Relaxed structures from a DFT study of atomic H adsorbed on α-cristobalite SiO2(101) with 4.9 Cl per nm²

They can include metastable forms and reference structures, such as a clean host or a free molecule. Learned potentials proposed many of the starting structures, and made any amorphous part.

A slab (Cl8H9O56Si32, net moment 1 μB), relaxed in r2SCAN+rVV10 with the first 40 atoms held:
105
Lattice="12.8567 0 0 -2.0524 12.6918 0 0 0 26" pbc="T T F"
H 7.08 2.814 5
H 3.353 5.987 5
H -0.375 9.16 5
H 8.755 12.333 5
H 1.73 0.184 5.474
H 10.859 3.357 5.474
H 7.132 6.53 5.474
H 3.405 9.703 5.474
O 5.86 1.102 6.332
O 2.133 4.275 6.332
O 11.262 7.448 6.332
O 7.535 10.621 6.332
Si 6.589 2.542 6.355
Si 2.862 5.715 6.355
Si -0.866 8.888 6.355
Si 8.264 12.061 6.355
Si 2.254 0.294 6.843
O 9.267 0.518 6.773
Si 11.383 3.467 6.843
O 5.539 3.691 6.773
Si 7.656 6.64 6.843
O 1.812 6.864 6.773
Si 3.929 9.813 6.843
O 10.941 10.037 6.773
O 0 2.816 6.898
O 9.129 5.989 6.898
O 5.402 9.162 6.898
O 1.675 12.335 6.898
Si 5.232 0.017 7.345
O 2.383 1.84 7.29
Si 1.505 3.19 7.345
O 11.512 5.013 7.29
Si 10.634 6.363 7.345
O 7.785 8.186 7.29
Si 6.907 9.536 7.345
O 4.058 11.358 7.29
O 7.806 2.577 7.414
O 4.078 5.75 7.414
O 0.351 8.923 7.414
O 9.48 12.096 7.414
Si 9.104 1.718 7.842
Si 5.376 4.891 7.842
Si 1.649 8.064 7.843
Si 10.778 11.237 7.842
O 10.407 2.674 7.866
O 6.679 5.847 7.865
O 2.953 9.02 7.865
O -0.775 12.193 7.865
O 5.265 0.645 8.835
O 1.539 3.819 8.835
O 10.667 6.992 8.835
O 6.939 10.165 8.835
O 8.908 1.115 9.324
O 5.179 4.285 9.323
O 1.452 7.458 9.323
O 10.581 10.631 9.323
Si 1.049 3.563 10.35
Si 10.177 6.735 10.35
Si 4.776 0.39 10.351
O 0.32 2.124 10.393
O 9.448 5.296 10.391
O 5.721 8.47 10.395
Si 6.449 9.908 10.351
O 1.994 11.643 10.398
O 11.052 0.617 10.791
Si 9.577 1.274 10.787
O 3.734 1.543 10.785
O 7.323 3.788 10.789
Si 5.848 4.446 10.786
O 0.006 4.715 10.782
O 3.595 6.96 10.79
Si 2.121 7.618 10.786
O 9.134 7.887 10.785
O -0.131 10.133 10.789
Si -1.606 10.792 10.785
O 5.405 11.058 10.787
O 9.723 2.83 11.194
O 5.997 6.003 11.188
O 2.269 9.175 11.19
O -1.457 12.348 11.188
Si 12.536 0.973 11.318
Si 8.805 4.147 11.318
Si 5.079 7.318 11.319
Si 1.352 10.491 11.32
O 6.03 0.459 11.365
O 2.302 3.631 11.366
O 11.43 6.802 11.365
O 7.704 9.977 11.364
O 8.63 0.508 11.838
Si 3.58 2.764 11.834
O 4.901 3.686 11.842
Si -0.148 5.935 11.833
O 1.173 6.857 11.842
Si 8.982 9.11 11.833
O 10.304 10.03 11.841
Si 5.254 12.282 11.834
Cl 12.467 1.574 13.247
Cl 8.728 4.759 13.244
Cl 5.004 7.919 13.248
Cl 1.276 11.088 13.25
Cl 3.304 2.083 13.71
Cl -0.426 5.251 13.708
Cl 8.703 8.432 13.71
Cl 4.98 11.609 13.713
H 9.41 1.796 14.296

A slab (Cl8H9O56Si32, net moment 1 μB), relaxed in r2SCAN+rVV10 with the first 40 atoms held:
105
Lattice="12.8567 0 0 -2.0524 12.6918 0 0 0 26" pbc="T T F"
H 7.08 2.814 5
H 3.353 5.987 5
H -0.375 9.16 5
H 8.755 12.333 5
H 1.73 0.184 5.474
H 10.859 3.357 5.474
H 7.132 6.53 5.474
H 3.405 9.703 5.474
O 5.86 1.102 6.332
O 2.133 4.275 6.332
O 11.262 7.448 6.332
O 7.535 10.621 6.332
Si 6.589 2.542 6.355
Si 2.862 5.715 6.355
Si -0.866 8.888 6.355
Si 8.264 12.061 6.355
Si 2.254 0.294 6.843
O 9.267 0.518 6.773
Si 11.383 3.467 6.843
O 5.539 3.691 6.773
Si 7.656 6.64 6.843
O 1.812 6.864 6.773
Si 3.929 9.813 6.843
O 10.941 10.037 6.773
O 0 2.816 6.898
O 9.129 5.989 6.898
O 5.402 9.162 6.898
O 1.675 12.335 6.898
Si 5.232 0.017 7.345
O 2.383 1.84 7.29
Si 1.505 3.19 7.345
O 11.512 5.013 7.29
Si 10.634 6.363 7.345
O 7.785 8.186 7.29
Si 6.907 9.536 7.345
O 4.058 11.358 7.29
O 7.806 2.577 7.414
O 4.078 5.75 7.414
O 0.351 8.923 7.414
O 9.48 12.096 7.414
Si 9.104 1.718 7.842
Si 5.376 4.891 7.842
Si 1.649 8.064 7.842
Si 10.778 11.237 7.842
O 10.407 2.674 7.866
O 6.679 5.847 7.865
O 2.952 9.02 7.865
O -0.775 12.193 7.865
O 5.266 0.646 8.835
O 1.538 3.819 8.834
O 10.667 6.992 8.834
O 6.941 10.165 8.835
O 8.907 1.113 9.323
O 5.179 4.286 9.323
O 1.452 7.459 9.323
O 10.581 10.632 9.323
Si 4.775 0.393 10.35
O 0.317 2.13 10.399
Si 1.048 3.567 10.35
O 9.446 5.303 10.398
Si 10.177 6.74 10.35
O 5.719 8.475 10.398
Si 6.45 9.912 10.35
O 1.99 11.648 10.395
O 11.05 0.617 10.79
Si 9.576 1.276 10.786
O 3.734 1.548 10.78
O 7.323 3.79 10.788
Si 5.849 4.449 10.786
O 0.007 4.722 10.78
O 3.596 6.963 10.789
Si 2.121 7.622 10.785
O 9.136 7.895 10.78
O -0.132 10.136 10.79
Si -1.606 10.795 10.786
O 5.409 11.068 10.779
O 9.725 2.833 11.186
O 5.998 6.006 11.186
O 2.271 9.179 11.184
O -1.457 12.352 11.186
Si 12.533 0.975 11.32
Si 8.806 4.148 11.319
Si 5.079 7.321 11.319
Si 1.352 10.494 11.318
O 6.027 0.461 11.367
O 2.302 3.636 11.364
O 11.431 6.809 11.365
O 7.703 9.982 11.365
O 8.627 0.518 11.842
Si 3.58 2.768 11.831
O 4.901 3.689 11.842
Si -0.148 5.942 11.832
O 1.173 6.864 11.842
Si 8.982 9.114 11.832
O 10.302 10.037 11.842
Si 5.255 12.286 11.832
Cl 8.73 4.743 13.25
Cl 5.003 7.916 13.25
Cl 1.28 11.091 13.248
Cl 12.457 1.569 13.251
Cl 3.3 2.083 13.706
Cl -0.426 5.256 13.706
Cl 8.703 8.429 13.706
Cl 4.98 11.598 13.706
H 4.745 0 15.587

A slab (Cl8H9O56Si32, net moment 1 μB), relaxed in r2SCAN+rVV10 with the first 40 atoms held:
105
Lattice="12.8567 0 0 -2.0524 12.6918 0 0 0 26" pbc="T T F"
H 7.08 2.81 5
H 3.35 5.99 5
H -0.38 9.16 5
H 8.76 12.33 5
H 1.73 0.18 5.47
H 10.86 3.36 5.47
H 7.13 6.53 5.47
H 3.4 9.7 5.47
O 5.86 1.1 6.33
O 2.13 4.28 6.33
O 11.26 7.45 6.33
O 7.54 10.62 6.33
Si 6.59 2.54 6.36
Si 2.86 5.72 6.36
Si -0.87 8.89 6.36
Si 8.26 12.06 6.36
Si 2.25 0.29 6.84
O 9.27 0.52 6.77
Si 11.38 3.47 6.84
O 5.54 3.69 6.77
Si 7.66 6.64 6.84
O 1.81 6.86 6.77
Si 3.93 9.81 6.84
O 10.94 10.04 6.77
O 0 2.82 6.9
O 9.13 5.99 6.9
O 5.4 9.16 6.9
O 1.68 12.34 6.9
Si 5.23 0.02 7.34
O 2.38 1.84 7.29
Si 1.5 3.19 7.34
O 11.51 5.01 7.29
Si 10.63 6.36 7.34
O 7.78 8.19 7.29
Si 6.91 9.54 7.34
O 4.06 11.36 7.29
O 7.81 2.58 7.41
O 4.08 5.75 7.41
O 0.35 8.92 7.41
O 9.48 12.1 7.41
Si 9.105 1.719 7.841
Si 5.378 4.891 7.838
Si 1.648 8.062 7.838
Si 10.774 11.238 7.841
O 10.407 2.674 7.863
O 6.683 5.845 7.861
O 2.951 9.017 7.861
O -0.775 12.189 7.864
O 5.267 0.65 8.831
O 1.536 3.82 8.831
O 10.666 6.989 8.83
O 6.942 10.172 8.829
O 8.906 1.112 9.321
O 5.181 4.286 9.319
O 1.453 7.458 9.32
O 10.576 10.632 9.321
Si 4.777 0.391 10.345
Si 1.047 3.561 10.345
Si 10.178 6.734 10.346
Si 6.453 9.911 10.344
O 0.32 2.121 10.389
O 9.448 5.296 10.391
O 5.726 8.471 10.385
O 1.997 11.643 10.388
O 11.051 0.614 10.785
Si 9.576 1.272 10.784
O 3.734 1.542 10.782
O 7.323 3.787 10.786
Si 5.849 4.447 10.782
O 0.001 4.709 10.783
O 3.599 6.965 10.784
Si 2.123 7.619 10.782
O 9.136 7.887 10.779
O -0.131 10.135 10.779
Si -1.607 10.791 10.783
O 5.409 11.06 10.78
O 9.724 2.828 11.186
O 5.999 6.003 11.183
O 2.267 9.175 11.188
O -1.459 12.347 11.187
Si 12.534 0.972 11.314
Si 8.806 4.145 11.315
Si 5.083 7.321 11.311
Si 1.351 10.493 11.311
O 6.031 0.458 11.36
O 2.301 3.63 11.36
O 11.432 6.802 11.36
O 7.707 9.978 11.358
O 8.629 0.51 11.839
Si 3.579 2.764 11.829
O 4.9 3.687 11.837
Si -0.148 5.934 11.829
O 1.176 6.85 11.832
Si 8.983 9.108 11.829
O 10.306 10.027 11.839
Si 5.255 12.282 11.83
Cl 12.458 1.576 13.242
Cl 8.732 4.745 13.244
Cl 5.013 7.924 13.24
Cl 1.27 11.102 13.238
Cl 3.301 2.086 13.706
Cl -0.423 5.261 13.709
Cl 8.702 8.427 13.704
Cl 4.972 11.599 13.704
H 1.937 8.142 14.287
